Relaxed surfaces of Sr3La4C14 (Immm)

Miller indices refer to the conventional cell with roughly a = 27.9 Å, b = 4.0 Å, c = 6.6 Å. A slab's termination, or an adsorbate's site, needn't be the most stable one. Unless it was free, the lattice is the bulk crystal's, which may come from another functional.

A (710) slab (56 C, 16 La and 12 Sr atoms), relaxed in r2SCAN:
84
Lattice="6.6522 0 0 -3.3261 19.7708 0 0 0 24.2056" pbc="T T F"
C 2.693 11.295 7.732
C 3.959 11.295 7.732
C 2.69 5.606 7.775
C 3.963 5.606 7.775
C -2.693 16.962 7.754
C 2.693 16.962 7.754
Sr 0 0.018 7.937
C 2.692 0.007 7.899
C 3.96 0.007 7.899
C 0.64 2.89 7.901
C 6.012 2.89 7.901
C -0.633 8.475 7.927
C 0.633 8.475 7.927
Sr 3.326 8.457 7.939
C -0.634 14.134 7.942
C 0.634 14.134 7.942
Sr 3.326 14.12 7.931
La 3.326 2.881 8.031
La 0 5.633 8.003
La 0 11.306 8.016
La 0 16.955 8.011
C 0.641 0.051 10.723
C 6.011 0.051 10.723
La 0 2.805 10.689
C 2.683 2.792 10.664
C 3.969 2.792 10.664
C -0.642 5.657 10.663
C 0.642 5.657 10.663
Sr 3.326 5.67 10.707
C 2.693 8.475 10.706
C 3.959 8.475 10.706
C -0.645 11.307 10.654
C 0.645 11.307 10.654
Sr 3.326 11.299 10.669
C 2.693 14.134 10.699
C 3.959 14.134 10.699
Sr 3.326 16.949 10.68
C -0.641 16.955 10.662
C 0.641 16.955 10.662
La 3.326 0.04 10.757
La 0 8.488 10.772
La 0 14.114 10.766
La 0 5.664 13.44
La 0 11.29 13.434
La 3.326 19.738 13.449
C 0.641 2.824 13.544
Sr 3.326 2.829 13.526
C 6.011 2.824 13.544
C 2.693 5.644 13.507
C 3.959 5.644 13.507
Sr 3.326 8.48 13.537
C 2.693 11.303 13.5
C 3.959 11.303 13.5
C -0.642 14.121 13.542
C 0.642 14.121 13.542
Sr 3.326 14.109 13.499
C -2.683 16.986 13.542
La 0 16.974 13.517
C 2.683 16.986 13.542
C -0.641 19.727 13.482
C 0.641 19.727 13.482
C -0.645 8.472 13.552
C 0.645 8.472 13.552
La 0 2.824 16.194
La 0 8.472 16.19
La 0 14.145 16.202
La 3.326 16.898 16.175
C 0.634 0.001 16.307
C 6.018 0.001 16.307
C -0.634 5.644 16.264
C 0.634 5.644 16.264
Sr 3.326 5.658 16.274
C -0.633 11.303 16.279
C 0.633 11.303 16.279
Sr 3.326 11.321 16.266
C -0.64 16.889 16.304
C 0.64 16.889 16.304
Sr 0 19.761 16.268
C 2.69 14.173 16.431
C 3.963 14.173 16.431
C 2.693 2.817 16.452
C 3.959 2.817 16.452
C 2.693 8.483 16.474
C 3.959 8.483 16.474

A (510) slab (56 C, 16 La and 12 Sr atoms), relaxed in r2SCAN:
84
Lattice="6.6522 0 0 -3.3261 17.1812 0 0 0 28.1298" pbc="T T F"
C -2.69 16.065 7.664
C 2.69 16.065 7.664
La 0 15.851 7.911
C -0.641 13.33 8.388
C 0.641 13.33 8.388
Sr 3.326 13.357 8.352
C 2.693 10.596 8.641
C 3.96 10.596 8.641
La 0 10.663 8.893
C -0.634 7.895 9.325
C 0.634 7.895 9.325
Sr 3.326 7.894 9.301
C 2.693 5.106 9.543
C 3.959 5.106 9.543
La 0 5.155 9.808
C 0.633 2.396 10.17
Sr 3.326 2.397 10.215
C 6.019 2.396 10.17
La 3.326 16.754 10.322
C -0.646 16.685 10.372
C 0.646 16.685 10.372
C -2.687 14.021 11.081
La 0 13.976 11.137
C 2.687 14.021 11.081
C -0.641 11.143 11.524
C 0.641 11.143 11.524
Sr 3.326 11.142 11.513
C 2.693 8.383 12.049
C 3.959 8.383 12.049
La 0 8.36 12.085
C -0.645 5.582 12.423
C 0.645 5.582 12.423
Sr 3.326 5.587 12.441
La 0 2.804 12.948
C 2.693 2.789 12.913
C 3.959 2.789 12.913
C 0.637 0.006 13.269
Sr 3.326 0.003 13.296
C 6.016 0.006 13.269
C -0.64 14.351 13.817
C 0.64 14.351 13.817
La 3.326 14.391 13.786
La 0 11.627 14.344
C 2.686 11.666 14.313
C 3.967 11.666 14.313
Sr 3.326 8.833 14.834
C -0.637 8.83 14.861
C 0.637 8.83 14.861
La 0 6.032 15.182
C 2.693 6.047 15.217
C 3.959 6.047 15.217
Sr 3.326 3.249 15.689
C 0.645 3.254 15.706
C 6.007 3.254 15.706
La 0 0.476 16.044
C 2.693 0.453 16.081
C 3.959 0.453 16.081
C -2.685 14.874 16.606
Sr 0 14.875 16.616
C 2.685 14.874 16.606
C -0.639 11.997 17.049
C 0.639 11.997 17.049
La 3.326 12.041 16.993
La 0 9.263 17.808
C 2.68 9.332 17.758
C 3.972 9.332 17.758
Sr 3.326 6.439 17.915
C -0.633 6.44 17.96
C 0.633 6.44 17.96
La 0 3.681 18.322
C 2.693 3.73 18.586
C 3.959 3.73 18.586
C 0.634 0.941 18.804
Sr 3.326 0.942 18.829
C 6.018 0.941 18.804
La 3.326 15.355 19.237
C -0.633 15.421 19.489
C 0.633 15.421 19.489
C 2.685 12.688 19.742
C 3.967 12.688 19.742
Sr 0 12.66 19.778
La 3.326 10.166 20.219
C -0.636 9.952 20.466
C 0.636 9.952 20.466
